Relaxed crystal structures

Pd5AlGe (P4/mmm), relaxed in r2SCAN:
{"group": "P4/mmm", "cell": {"a": 3.968, "c": 6.791}, "sites": [["Pd", "1a", 0, 0, 0], ["Pd", "4i", 0, 0.5, 0.277], ["Al", "1c", 0.5, 0.5, 0], ["Ge", "1b", 0, 0, 0.5]]}
